Relaxed point defects in ScHf5N5 (C2/m)

Each is one defect in a periodic cell, named by the atoms that it adds and removes. Nearby atoms may have rearranged, and its site needn't be the most stable one. Unless it was free, the lattice is the bulk crystal's, which may come from another functional.

Cu in place of one Sc atom (CuHf30N30Sc5), relaxed in r2SCAN:
66
Lattice="-3.0054 6.8058 -6.031 -6.0108 0 -12.062 -10.0875 0 -0.0012" pbc="T T T"
Hf -16.118 6.803 -17.143
N -11.122 6.796 -17.079
Hf -13.063 6.804 -16.087
N -18.042 6.794 -16.042
Hf -15.082 4.526 -15.08
Hf -10.041 6.804 -15.082
Hf -12.086 4.532 -14.062
N -7.017 4.532 -14.075
N -12.054 6.804 -14.068
Hf -7.023 2.237 -14.039
Hf -7.034 6.805 -14.045
Hf -14.068 2.244 -13.055
N -14.058 4.527 -13.051
Hf -9.007 4.529 -13.054
Hf -14.057 6.803 -13.065
N -9.008 6.804 -13.058
N -8.998 2.262 -13.049
N -16.088 2.328 -12.08
Sc -11.049 2.262 -12.068
Sc -16.095 4.548 -12.068
N -11.052 4.536 -12.064
N -16.096 6.798 -12.074
Sc -11.053 6.804 -12.061
Cu -6.122 0.262 -11.684
N -13.1 2.26 -11.083
Hf -8.041 2.266 -11.075
Hf -13.093 4.533 -11.084
N -8.045 4.532 -11.083
N -13.096 6.804 -11.074
Hf -8.045 6.803 -11.076
Hf -15.068 2.27 -10.081
N -10.046 2.266 -10.067
N -15.08 4.538 -10.062
Hf -10.016 4.538 -10.07
Hf -15.069 6.802 -10.093
N -10.047 6.804 -10.06
Hf -7.017 4.53 -9.054
Hf -12.07 2.275 -9.047
Hf -12.069 6.804 -9.009
N -14.123 6.798 -8.102
N -14.095 2.269 -8.044
Hf -9.08 2.271 -8.027
N -9.047 4.539 -8.036
Hf -4.01 4.567 -7.996
Hf -9.025 6.803 -8.048
N -10.976 6.798 -7.071
N -11.051 2.272 -7.02
Hf -5.999 2.274 -7.02
N -5.989 4.543 -7.017
Hf -11.07 4.557 -7.018
Hf -5.975 6.803 -7.009
Sc -13.088 2.249 -6.038
N -8.045 2.268 -6.034
N -13.084 4.471 -6.043
Sc -8.042 4.542 -6.036
N -8.041 6.805 -6.035
Hf -10.091 2.27 -5.053
N -5.037 2.271 -5.052
N -10.096 4.543 -5.052
Hf -5.013 4.548 -5.052
Hf -12.078 4.55 -4.074
N -12.077 2.264 -4.03
Hf -7.007 2.267 -4.041
N -7.036 4.539 -4.036
Hf -4.013 2.272 -3.026
N -6.042 2.263 -2.007

Cu in place of one Hf atom (CuHf29N30Sc6), relaxed in r2SCAN:
66
Lattice="-3.0054 6.8058 -6.031 -6.0108 0 -12.062 -10.0875 0 -0.0012" pbc="T T T"
Sc -9.029 6.799 -18.072
N -11.088 6.778 -17.16
Hf -18.058 4.574 -16.11
N -13.028 4.553 -16.087
N -18.069 6.776 -16.094
Hf -12.994 6.8 -16.094
Hf -15.076 4.519 -15.077
N -12.056 2.28 -14.058
Hf -7.044 2.267 -14.06
N -7.035 4.553 -14.066
N -12.082 6.776 -14.06
Hf -7.069 6.801 -14.058
Hf -12.093 4.576 -14.043
Hf -14.053 2.259 -13.052
N -9.011 2.28 -13.047
N -14.054 4.532 -13.047
Hf -9 4.566 -13.017
N -8.976 6.778 -12.992
Sc -11.048 2.277 -12.069
Sc -6.009 4.521 -12.051
N -11.044 4.556 -12.075
Sc -11.034 6.798 -12.081
N -6.015 6.804 -12.058
N -6.015 2.243 -12.046
Hf -13.057 0.001 -11.089
Hf -8.05 2.23 -11.089
N -13.091 2.261 -11.075
Hf -13.096 4.534 -11.069
N -8.047 4.518 -11.073
N -13.095 6.801 -11.08
Hf -15.068 2.229 -10.072
N -10.027 2.247 -10.057
N -15.093 4.52 -10.064
Hf -10.011 4.532 -10.059
Hf -15.075 6.804 -10.061
N -10.043 6.803 -10.06
Cu -7.021 0.446 -9.056
Hf -12.07 2.28 -9.046
Hf -7.027 4.499 -9.045
Hf -12.07 6.8 -9.046
Hf -9.071 2.226 -8.021
N -4.025 2.247 -8.034
N -9.047 4.52 -8.028
Hf -4.042 4.532 -8.032
Hf -9.065 6.804 -8.03
N -4.009 6.803 -8.03
Hf -11.083 0.001 -7.002
Hf -6.003 2.229 -7.002
N -11.049 2.261 -7.017
Hf -11.044 4.534 -7.023
N -6.006 4.517 -7.017
N -11.045 6.8 -7.012
N -8.037 2.242 -6.045
Sc -3.004 2.277 -6.021
Sc -8.044 4.521 -6.04
N -3.009 4.556 -6.015
N -8.037 6.804 -6.033
Hf -5.053 4.566 -5.074
Hf -5.016 0.003 -4.981
Hf -10.086 2.259 -5.04
N -5.042 2.28 -5.044
N -10.087 4.532 -5.044
N -12.085 2.28 -4.034
Hf -7.009 2.267 -4.03
Hf -4.021 2.33 -3.014
Hf -3.026 0.003 -1.048

Cu in place of one N atom (CuHf30N29Sc6), relaxed in r2SCAN:
66
Lattice="-3.0054 6.8058 -6.031 -6.0108 0 -12.062 -10.0875 0 -0.0012" pbc="T T T"
Hf -15.09 4.569 -15.087
N -12.047 2.273 -14.069
Hf -12.094 4.524 -14.056
Hf -7.028 2.286 -14.048
N -6.999 4.518 -14.035
Hf -14.052 2.27 -13.056
Hf -9.015 4.55 -13.055
N -8.995 2.275 -13.04
N -14.063 4.547 -13.046
N -16.096 2.307 -12.079
Sc -11.043 2.285 -12.07
Sc -6.011 4.537 -12.06
N -11.056 4.538 -12.05
Hf -12.971 0.002 -11.174
N -8.059 0.002 -11.086
N -13.058 2.29 -11.095
Hf -8.029 2.26 -11.058
N -8.061 4.534 -11.076
Hf -13.077 4.551 -11.088
Hf -10.015 0.002 -10.073
N -10.055 2.274 -10.068
Hf -15.03 2.41 -10.089
Hf -10.02 4.522 -10.069
N -15.088 4.589 -10.056
Cu -5.054 0.002 -10.034
Hf -12.085 2.242 -9.056
Hf -7.188 0.002 -8.953
Hf -7.032 4.529 -9.042
N -9.12 0.002 -7.99
Hf -9.088 2.286 -8.025
N -3.993 2.292 -8.004
N -9.041 4.537 -8.038
Hf -4.023 4.524 -8.017
Hf -4.007 0.002 -7.892
Hf -11.054 0.002 -7.006
N -6.03 0.002 -6.966
N -11.058 2.263 -7.015
Hf -6.01 2.26 -7.024
Hf -11.046 4.54 -7.025
N -5.989 4.536 -7.009
Sc -8.051 0.002 -6.012
N -3.008 0.002 -5.971
N -8.05 2.272 -6.019
Sc -3.006 2.273 -6.029
N -13.09 4.503 -6.048
Sc -8.037 4.525 -6.039
Hf -10.072 2.259 -5.057
N -10.052 4.52 -5.064
N -10.084 0.002 -5.036
Hf -5.06 0.002 -5.008
N -5.055 2.276 -5.045
Hf -5.023 4.55 -5.027
Hf -12.024 4.4 -4.057
Hf -12.055 0.002 -4.025
N -7.048 0.002 -4.028
N -12.083 2.221 -4.025
Hf -7.015 2.288 -4.038
N -7.05 4.536 -4.037
Hf -9.046 0.002 -3.02
Hf -4.026 2.281 -3.011
N -11.093 0.002 -2.035
Hf -6.054 0.002 -2.02
N -8.02 0.002 -1.034
Hf -3.008 0.002 -0.983
Sc -10.127 0.002 -0.13
N -4.999 0.002 -0.036

Zn in place of one Sc atom (Hf30N30Sc5Zn), relaxed in r2SCAN:
66
Lattice="-3.0054 6.8058 -6.031 -6.0108 0 -12.062 -10.0875 0 -0.0012" pbc="T T T"
Hf -15.08 4.538 -15.077
N -12.057 2.27 -14.061
Hf -12.086 4.54 -14.054
N -7.013 4.538 -14.061
Hf -7.033 2.262 -14.044
Hf -14.06 2.262 -13.048
N -9.005 2.268 -13.044
N -14.058 4.535 -13.046
Hf -9.008 4.537 -13.05
Zn -16.094 0.002 -12.062
N -11.051 0.002 -12.061
N -16.095 2.269 -12.062
Sc -11.051 2.267 -12.061
Sc -16.094 4.55 -12.062
N -11.051 4.54 -12.061
Hf -13.097 0.002 -11.075
N -8.06 0.002 -11.065
N -13.097 2.268 -11.078
Hf -8.042 2.262 -11.075
Hf -13.094 4.537 -11.072
N -8.043 4.535 -11.077
N -15.093 0.002 -10.067
Hf -10.043 0.002 -10.058
Hf -15.068 2.262 -10.078
N -10.044 2.27 -10.061
N -15.089 4.538 -10.061
Hf -10.016 4.54 -10.068
Hf -7.027 0.002 -9.057
Hf -12.074 2.272 -9.046
Hf -7.022 4.538 -9.045
N -9.047 0.002 -8.034
Hf -4.027 0.002 -8.014
Hf -9.08 2.27 -8.023
N -4.008 2.272 -8.03
N -9.052 4.54 -8.03
Hf -4.028 4.548 -8.013
Hf -11.049 0.002 -7.02
N -6.004 0.002 -7.022
N -11.053 2.276 -7.015
Hf -6.002 2.273 -7.019
Hf -11.055 4.548 -7.017
N -6 4.542 -7.013
N -13.089 0.002 -6.031
Sc -8.045 0.002 -6.03
Sc -13.089 2.26 -6.031
N -8.045 2.27 -6.03
N -13.089 4.542 -6.031
Sc -8.046 4.543 -6.03
N -10.087 0.002 -5.039
Hf -5.042 0.002 -5.041
Hf -10.089 2.273 -5.042
N -5.038 2.275 -5.046
N -10.091 4.542 -5.047
Hf -5.036 4.548 -5.044
Hf -12.063 0.002 -4.047
N -7.044 0.002 -4.026
N -12.083 2.272 -4.03
Hf -7.011 2.27 -4.037
Hf -12.063 4.548 -4.047
N -7.039 4.54 -4.03
Hf -9.063 0.002 -3.004
Hf -4.017 2.272 -3.014
Hf -6.048 0.002 -2.002
N -0.998 0.002 -1.993
N -8.031 0.002 -0.995
Hf -2.993 0.002 -0.985

Zn in place of one Hf atom (Hf29N30Sc6Zn), relaxed in r2SCAN:
66
Lattice="-3.0054 6.8058 -6.031 -6.0108 0 -12.062 -10.0875 0 -0.0012" pbc="T T T"
Hf -18.064 4.582 -16.106
N -13.033 4.554 -16.09
Hf -15.075 4.533 -15.077
N -12.055 2.288 -14.06
Hf -7.044 2.273 -14.059
N -7.031 4.554 -14.063
Hf -12.087 4.582 -14.048
Hf -14.052 2.267 -13.054
N -9.013 2.289 -13.05
N -14.051 4.535 -13.045
Hf -8.999 4.576 -13.023
Sc -11.052 2.283 -12.068
Sc -6.005 4.526 -12.053
N -11.043 4.561 -12.074
N -6.015 2.248 -12.048
Hf -13.065 0.002 -11.081
N -8.075 0 -11.102
Hf -8.058 2.233 -11.097
N -13.095 2.274 -11.078
Hf -13.094 4.542 -11.069
N -8.045 4.521 -11.071
Hf -10.032 0.002 -10.072
Hf -15.06 2.228 -10.074
N -10.028 2.255 -10.059
N -15.091 4.521 -10.063
Hf -10.014 4.536 -10.063
N -5.014 0 -10.05
Zn -7.026 0.027 -9.045
Hf -12.07 2.276 -9.046
Hf -7.026 4.49 -9.045
N -9.038 0 -8.041
Hf -4.02 0.002 -8.019
Hf -9.08 2.228 -8.018
N -4.025 2.255 -8.032
N -9.049 4.522 -8.029
Hf -4.039 4.536 -8.028
Hf -11.075 0.002 -7.011
N -5.977 0 -6.988
Hf -5.994 2.233 -6.994
N -11.045 2.274 -7.014
Hf -11.046 4.542 -7.023
N -6.007 4.521 -7.02
Sc -8.035 0.001 -6.028
N -3.003 0.002 -6.023
N -8.038 2.248 -6.043
Sc -13.088 2.283 -6.024
Sc -8.047 4.526 -6.038
N -3.009 4.561 -6.017
Hf -5.054 4.576 -5.068
N -10.09 0.002 -5.046
Hf -5.017 0.002 -4.985
Hf -10.088 2.267 -5.038
N -5.04 2.289 -5.041
N -10.089 4.535 -5.047
Hf -12.072 0.002 -4.03
N -7.033 0.002 -4.03
N -12.085 2.288 -4.032
Hf -7.009 2.273 -4.032
Hf -9.065 0.002 -3.015
Hf -4.021 2.322 -3.014
Hf -6.057 0.002 -2
N -1.008 0.002 -1.999
N -8.039 0.002 -0.984
Hf -3.025 0.002 -1.043
N -5.039 0.002 -0.006
Sc -0.007 0.001 0

Zn in place of one N atom (Hf30N29Sc6Zn), relaxed in r2SCAN:
66
Lattice="-3.0054 6.8058 -6.031 -6.0108 0 -12.062 -10.0875 0 -0.0012" pbc="T T T"
Hf -15.09 4.573 -15.086
N -12.047 2.269 -14.069
Hf -12.095 4.518 -14.054
Hf -7.027 2.284 -14.048
N -6.999 4.515 -14.03
Hf -14.051 2.27 -13.055
Hf -9.018 4.548 -13.06
N -8.993 2.272 -13.037
N -14.065 4.547 -13.047
N -16.095 2.31 -12.084
Sc -11.044 2.284 -12.068
Sc -6.01 4.538 -12.059
N -11.054 4.537 -12.049
Hf -12.961 0.002 -11.179
N -8.063 0.002 -11.09
N -13.054 2.294 -11.097
Hf -8.023 2.261 -11.05
N -8.063 4.534 -11.079
Hf -13.075 4.553 -11.089
Hf -10.012 0.002 -10.072
N -10.054 2.275 -10.067
Hf -15.022 2.434 -10.09
Hf -10.02 4.521 -10.067
N -15.091 4.597 -10.055
Zn -5.067 0.002 -10.044
Hf -12.085 2.237 -9.055
Hf -7.032 4.536 -9.042
Hf -7.211 0.002 -8.935
N -9.13 0.002 -7.989
Hf -9.089 2.292 -8.023
N -3.994 2.295 -7.999
N -9.042 4.541 -8.038
Hf -4.021 4.526 -8.017
Hf -4.001 0.002 -7.877
Hf -11.056 0.002 -7.003
N -6.027 0.002 -6.961
N -11.059 2.263 -7.016
Hf -6.012 2.262 -7.029
Hf -11.046 4.54 -7.024
N -5.987 4.538 -7.006
N -13.09 4.5 -6.053
Sc -8.053 0.002 -6.01
N -3.008 0.002 -5.969
N -8.049 2.273 -6.018
Sc -3.005 2.272 -6.028
Sc -8.038 4.526 -6.037
Hf -10.069 2.257 -5.058
N -10.049 4.516 -5.066
N -10.084 0.002 -5.035
Hf -5.063 0.002 -5.005
N -5.057 2.276 -5.048
Hf -5.018 4.549 -5.02
Hf -12.017 4.376 -4.059
Hf -12.055 0.002 -4.025
N -7.047 0.002 -4.029
N -12.086 2.213 -4.024
Hf -7.015 2.289 -4.036
N -7.049 4.535 -4.036
Hf -9.045 0.002 -3.025
Hf -4.027 2.274 -3.011
N -11.099 0.002 -2.044
Hf -6.055 0.002 -2.021
N -8.016 0.002 -1.039
Hf -3.004 0.002 -0.982
Sc -10.129 0.002 -0.159
N -4.99 0.002 -0.041

Al in place of one Sc atom (AlHf30N30Sc5), relaxed in r2SCAN:
66
Lattice="-3.0054 6.8058 -6.031 -6.0108 0 -12.062 -10.0875 0 -0.0012" pbc="T T T"
Hf -15.081 4.542 -15.082
N -12.058 2.272 -14.06
Hf -7.044 2.264 -14.056
Hf -12.082 4.54 -14.055
N -7.006 4.533 -14.052
Hf -9.008 4.538 -13.055
Hf -14.054 2.264 -13.048
N -9.01 2.27 -13.042
N -14.058 4.535 -13.047
Al -16.094 0.003 -12.062
N -11.051 0.002 -12.06
N -16.094 2.148 -12.062
Sc -11.051 2.266 -12.06
Sc -16.095 4.538 -12.062
N -11.051 4.539 -12.062
Hf -13.089 0.002 -11.059
N -7.952 0.002 -11.119
N -13.092 2.271 -11.08
Hf -8.048 2.264 -11.074
Hf -13.093 4.539 -11.068
N -8.044 4.535 -11.076
N -15.158 0.003 -10.185
Hf -10.006 0.002 -10.074
Hf -15.058 2.265 -10.066
N -10.043 2.273 -10.061
N -15.095 4.534 -10.07
Hf -10.019 4.542 -10.068
Hf -12.075 2.268 -9.051
Hf -7.022 0.002 -9.044
Hf -7.021 4.544 -9.041
N -9.046 0.002 -8.033
Hf -4.033 0.002 -8.029
Hf -9.077 2.27 -8.023
N -4.001 2.276 -8.022
N -9.052 4.538 -8.03
Hf -4.039 4.546 -8.025
Hf -11.047 0.002 -7.015
N -6.008 0.002 -7.016
N -11.052 2.275 -7.017
Hf -6.003 2.272 -7.024
Hf -11.048 4.546 -7.017
N -6.004 4.54 -7.011
N -13.089 0.001 -6.033
Sc -8.045 0.002 -6.03
Sc -13.089 2.273 -6.031
N -8.045 2.271 -6.031
Sc -8.045 4.544 -6.03
N -13.089 4.663 -6.03
N -10.082 0.002 -5.046
Hf -5.044 0.002 -5.045
Hf -10.088 2.271 -5.037
N -5.038 2.275 -5.045
N -10.087 4.539 -5.05
Hf -5.042 4.546 -5.043
Hf -12.057 0.002 -4.033
N -7.046 0.002 -4.029
N -12.09 2.276 -4.038
Hf -7.014 2.268 -4.037
Hf -12.053 4.545 -4.036
N -7.038 4.537 -4.03
Hf -9.069 0.002 -3.017
Hf -4.016 2.266 -3.01
Hf -6.086 0.002 -1.986
N -11.019 0.003 -1.875
Hf -3.001 0.002 -1
N -8.138 0.002 -0.94

Al in place of one Hf atom (AlHf29N30Sc6), relaxed in r2SCAN:
66
Lattice="-3.0054 6.8058 -6.031 -6.0108 0 -12.062 -10.0875 0 -0.0012" pbc="T T T"
Hf -18.074 4.568 -16.1
Hf -15.079 4.543 -15.078
N -12.061 2.282 -14.062
Hf -7.045 2.268 -14.053
N -7.03 4.545 -14.063
Hf -12.084 4.568 -14.056
Hf -14.057 2.265 -13.053
N -9.016 2.284 -13.048
N -14.05 4.528 -13.046
Hf -9.007 4.564 -13.036
Sc -11.059 2.275 -12.063
N -6.016 2.254 -12.05
Sc -16.094 4.531 -12.063
N -11.049 4.551 -12.074
Hf -13.089 0 -11.065
Hf -8.059 2.242 -11.088
N -13.103 2.278 -11.08
Hf -13.096 4.541 -11.073
N -8.049 4.522 -11.077
N -8.031 0 -11.004
Hf -10.053 0 -10.067
Hf -15.069 2.238 -10.069
N -10.035 2.261 -10.062
N -15.092 4.524 -10.064
Hf -10.021 4.538 -10.072
N -5.131 0 -10.001
Al -7.03 0 -9.047
Hf -12.074 2.262 -9.047
Hf -7.03 4.502 -9.047
N -8.929 0 -8.093
Hf -4.007 0 -8.026
Hf -9.079 2.238 -8.025
N -4.025 2.261 -8.032
N -9.055 4.524 -8.031
Hf -4.039 4.538 -8.022
N -6.029 0 -7.09
Hf -11.058 0 -7.03
Hf -6.001 2.242 -7.005
N -11.045 2.278 -7.015
Hf -11.052 4.541 -7.022
N -6.011 4.522 -7.017
N -13.084 0 -6.033
Sc -8.043 0 -6.028
Sc -13.089 2.275 -6.032
N -8.044 2.254 -6.043
Sc -8.053 4.531 -6.032
N -3.011 4.551 -6.019
N -10.09 0 -5.051
Hf -5.053 4.564 -5.057
Hf -5.033 0 -5.025
Hf -10.09 2.265 -5.042
N -5.044 2.284 -5.046
N -10.097 4.528 -5.049
Hf -12.076 0 -4.034
N -7.035 0 -4.038
N -12.087 2.282 -4.033
Hf -7.015 2.268 -4.041
N -7.03 4.545 -4.031
Hf -9.068 0 -3.016
Hf -4.025 2.304 -3.016
Hf -6.061 0 -1.999
N -1.014 0 -1.993
N -8.046 0 -0.982
Hf -3.016 0 -1.007
N -5.053 0 0
Sc -0.006 0 -0.003

Al in place of one N atom (AlHf30N29Sc6), relaxed in r2SCAN:
66
Lattice="-3.0054 6.8058 -6.031 -6.0108 0 -12.062 -10.0875 0 -0.0012" pbc="T T T"
Hf -15.091 4.574 -15.084
N -12.048 2.267 -14.067
Hf -12.097 4.513 -14.053
Hf -7.027 2.283 -14.05
N -6.998 4.511 -14.021
Hf -14.051 2.273 -13.054
Hf -9.017 4.547 -13.066
N -8.993 2.271 -13.033
N -14.066 4.546 -13.047
N -16.096 2.318 -12.095
Sc -11.045 2.281 -12.066
Sc -6.009 4.538 -12.056
N -11.05 4.536 -12.048
Hf -12.976 0.002 -11.174
N -8.083 0.002 -11.099
N -13.038 2.309 -11.104
N -8.063 4.532 -11.082
Hf -13.072 4.553 -11.088
Hf -8.013 2.256 -11.041
Hf -10.012 0.002 -10.072
Al -5.095 0.002 -10.051
N -10.054 2.275 -10.067
Hf -15.01 2.444 -10.093
Hf -10.017 4.52 -10.067
N -15.092 4.603 -10.054
Hf -12.086 2.236 -9.053
Hf -7.032 4.539 -9.044
Hf -7.232 0.002 -8.911
N -9.143 0.002 -7.986
Hf -9.091 2.297 -8.022
N -3.992 2.299 -7.99
N -9.043 4.543 -8.036
Hf -4.022 4.527 -8.019
Hf -3.998 0.002 -7.871
Hf -11.059 0.002 -6.998
N -11.06 2.264 -7.016
Hf -6.012 2.262 -7.036
Hf -11.045 4.537 -7.023
N -5.987 4.539 -7.002
N -6.027 0.002 -6.945
N -13.09 4.492 -6.064
Sc -8.054 0.002 -6.005
N -3.007 0.002 -5.965
N -8.045 2.274 -6.017
Sc -3.004 2.272 -6.025
Sc -8.039 4.529 -6.035
Hf -10.067 2.257 -5.057
N -5.058 2.278 -5.051
N -10.033 4.501 -5.073
N -10.086 0.002 -5.034
Hf -5.063 0.002 -5.001
Hf -5.008 4.554 -5.011
Hf -12.005 4.366 -4.062
Hf -12.055 0.002 -4.027
N -7.046 0.002 -4.028
N -12.087 2.208 -4.023
Hf -7.012 2.29 -4.036
N -7.049 4.535 -4.036
Hf -9.043 0.002 -3.029
Hf -4.027 2.271 -3.013
N -11.105 0.002 -2.054
Hf -6.055 0.002 -2.021
N -8.01 0.002 -1.051
Hf -3 0.002 -0.985
Sc -10.128 0.002 -0.188
N -4.988 0.002 -0.043

W in place of one Sc atom (Hf30N30Sc5W), relaxed in r2SCAN:
66
Lattice="-3.0054 6.8058 -6.031 -6.0108 0 -12.062 -10.0875 0 -0.0012" pbc="T T T"
Hf -15.073 4.534 -15.072
N -12.063 2.266 -14.061
Hf -12.079 4.537 -14.06
N -7.021 4.534 -14.076
Hf -7.028 2.253 -14.037
Hf -14.069 2.259 -13.055
N -9.006 2.264 -13.048
N -14.056 4.533 -13.047
Hf -9.015 4.538 -13.049
Sc -11.055 2.27 -12.063
N -6.011 2.292 -12.062
N -11.055 4.537 -12.063
Sc -6.011 4.532 -12.062
Hf -13.093 0 -11.089
N -8.057 0 -11.083
N -13.103 2.264 -11.077
Hf -8.041 2.259 -11.071
Hf -13.094 4.538 -11.076
N -8.053 4.533 -11.078
N -15.079 0 -10.052
Hf -10.022 0 -10.068
Hf -15.081 2.253 -10.088
N -10.046 2.266 -10.064
Hf -10.03 4.537 -10.065
N -15.088 4.534 -10.049
Hf -7.028 0 -9.068
Hf -7.036 4.534 -9.053
Hf -12.068 2.272 -9.041
N -9.047 0 -8.032
Hf -4.033 0 -8.029
Hf -9.073 2.269 -8.029
N -4.016 2.272 -8.045
N -9.058 4.54 -8.03
Hf -4.023 4.553 -8.006
Hf -11.055 0 -7.025
N -6.009 0 -7.023
N -11.051 2.272 -7.016
Hf -6.01 2.268 -7.018
Hf -11.063 4.547 -7.024
N -6 4.542 -7.017
Sc -8.049 0 -6.032
N -3.005 0 -6.031
N -8.049 2.269 -6.032
Sc -3.005 2.274 -6.031
Sc -8.049 4.536 -6.032
N -3.005 4.513 -6.031
N -10.089 0 -5.041
Hf -5.043 0 -5.038
Hf -10.089 2.268 -5.045
N -5.047 2.272 -5.047
N -10.098 4.542 -5.046
Hf -5.035 4.547 -5.04
Hf -12.075 4.553 -4.057
Hf -12.065 0 -4.034
N -7.051 0 -4.031
N -12.083 2.272 -4.018
Hf -7.025 2.269 -4.034
N -7.04 4.54 -4.033
Hf -9.07 0 -2.995
Hf -4.031 2.272 -3.022
Hf -6.076 0 -1.996
N -1.019 0 -2.012
N -8.042 0 -0.98
Hf -3.005 0 -0.975
N -5.044 0 -0.001
W 0 0 0

W in place of one Hf atom (Hf29N30Sc6W), relaxed in r2SCAN:
66
Lattice="-3.0054 6.8058 -6.031 -6.0108 0 -12.062 -10.0875 0 -0.0012" pbc="T T T"
N -13.042 4.548 -16.086
Hf -15.079 4.514 -15.078
N -12.057 2.255 -14.059
Hf -7.052 2.266 -14.056
Hf -12.039 4.542 -14.07
N -7.029 4.548 -14.069
Hf -14.055 2.275 -13.051
N -14.045 4.541 -13.059
Hf -9.035 4.541 -13.087
N -9.005 2.262 -13.029
Sc -11.049 2.27 -12.067
N -6.015 2.262 -12.052
N -11.051 4.543 -12.072
Sc -6.017 4.536 -12.057
N -11.061 0 -12.043
Sc -6.017 0 -12.037
Hf -13.105 0 -11.061
N -13.108 2.265 -11.067
Hf -13.098 4.531 -11.075
N -8.061 4.544 -11.096
N -8.039 0 -11.048
Hf -8.03 2.264 -11.038
Hf -10.002 0 -10.061
N -5.021 0 -10.054
N -10.037 2.258 -10.055
Hf -5.027 2.264 -10.055
Hf -10.013 4.539 -10.069
N -15.096 4.551 -10.067
W -7.03 0 -9.047
Hf -12.074 2.292 -9.047
Hf -7.03 4.563 -9.047
N -9.04 0 -8.039
Hf -4.058 0 -8.032
Hf -9.033 2.264 -8.039
N -4.023 2.258 -8.038
Hf -4.047 4.539 -8.025
N -9.052 4.551 -8.028
Hf -6.03 2.264 -7.056
Hf -11.043 0 -7.033
N -6.021 0 -7.046
N -11.04 2.265 -7.028
Hf -11.05 4.531 -7.02
N -5.999 4.544 -6.998
N -13.086 0 -6.051
Sc -8.043 0 -6.056
N -8.045 2.262 -6.041
Sc -3.011 2.27 -6.026
Sc -8.043 4.536 -6.036
N -3.009 4.543 -6.021
N -10.087 0 -5.053
Hf -5.058 0 -5.07
N -5.055 2.262 -5.065
Hf -10.092 2.275 -5.044
N -10.102 4.541 -5.036
Hf -5.025 4.541 -5.007
Hf -12.064 0 -4.039
N -7.055 0 -4.04
N -12.09 2.255 -4.036
Hf -7.008 2.266 -4.038
Hf -2.021 4.542 -4.024
Hf -9.068 0 -3.016
Hf -4.025 2.243 -3.016
Hf -6.073 0 -1.994
N -0.994 0 -1.992
N -8.05 0 -0.98
Hf -2.991 0 -0.961

W in place of one N atom (Hf30N29Sc6W), relaxed in r2SCAN:
66
Lattice="-3.0054 6.8058 -6.031 -6.0108 0 -12.062 -10.0875 0 -0.0012" pbc="T T T"
N -10.94 6.798 -17.059
Hf -13.015 6.796 -16.082
Hf -15.068 4.532 -15.072
Hf -10.284 6.681 -14.687
N -12.017 2.254 -14.054
Hf -7.019 2.275 -14.059
Hf -12.112 4.483 -14.025
N -7.022 4.522 -14.046
Hf -14.046 2.278 -13.075
N -8.966 2.257 -13.017
N -14.087 4.548 -13.037
Hf -9.002 4.492 -12.988
N -9.037 6.791 -12.931
N -11.014 0.005 -12.059
N -16.048 2.273 -12.088
Sc -11.007 2.264 -12.05
Sc -16.098 4.54 -12.066
N -11.049 4.516 -12.019
Hf -13.079 0.006 -11.125
N -13.017 2.306 -11.102
N -8.027 4.511 -11.055
Hf -13.064 4.57 -11.093
Hf -7.948 2.206 -11.005
W -5.625 0.151 -10.283
N -10.016 2.251 -10.054
Hf -9.996 4.518 -10.054
N -15.098 4.632 -10.075
Hf -14.9 2.471 -10.033
Hf -12.025 2.281 -9.039
Hf -7.018 4.541 -9.045
Hf -4.134 0.002 -8.052
Hf -9.084 2.292 -7.998
N -4.003 2.288 -8.007
N -9.008 4.546 -8.021
Hf -4.024 4.543 -8.031
N -9.216 0 -7.931
Hf -11.024 4.514 -7.065
N -10.94 6.798 -7.115
Hf -11.118 0.001 -7.007
N -11.07 2.258 -7.01
Hf -6.018 2.288 -6.999
N -5.975 4.549 -6.993
Sc -13.007 6.728 -6.478
N -13.064 4.469 -6.099
N -3.051 0.003 -6.032
N -8.049 2.281 -6
Sc -3.011 2.272 -6.038
Sc -8.018 4.543 -6.022
Sc -8.083 0.004 -5.933
Hf -10.082 2.272 -5.059
N -10.049 4.524 -5.072
N -10.124 0.013 -5.045
Hf -5.03 0.005 -5.001
N -5.045 2.296 -5.043
Hf -4.986 4.586 -5.007
Hf -12.085 0.02 -4.053
N -7.018 0.003 -4.014
N -12.084 2.249 -4.031
Hf -7.001 2.291 -4.029
Hf -12.005 4.472 -4.049
N -7.043 4.536 -4.026
Hf -9.024 0.003 -3.082
Hf -4.006 2.285 -3.024
N -11.144 0.01 -2.145
Hf -6.005 0.004 -2.019
Hf -2.967 0.007 -0.959
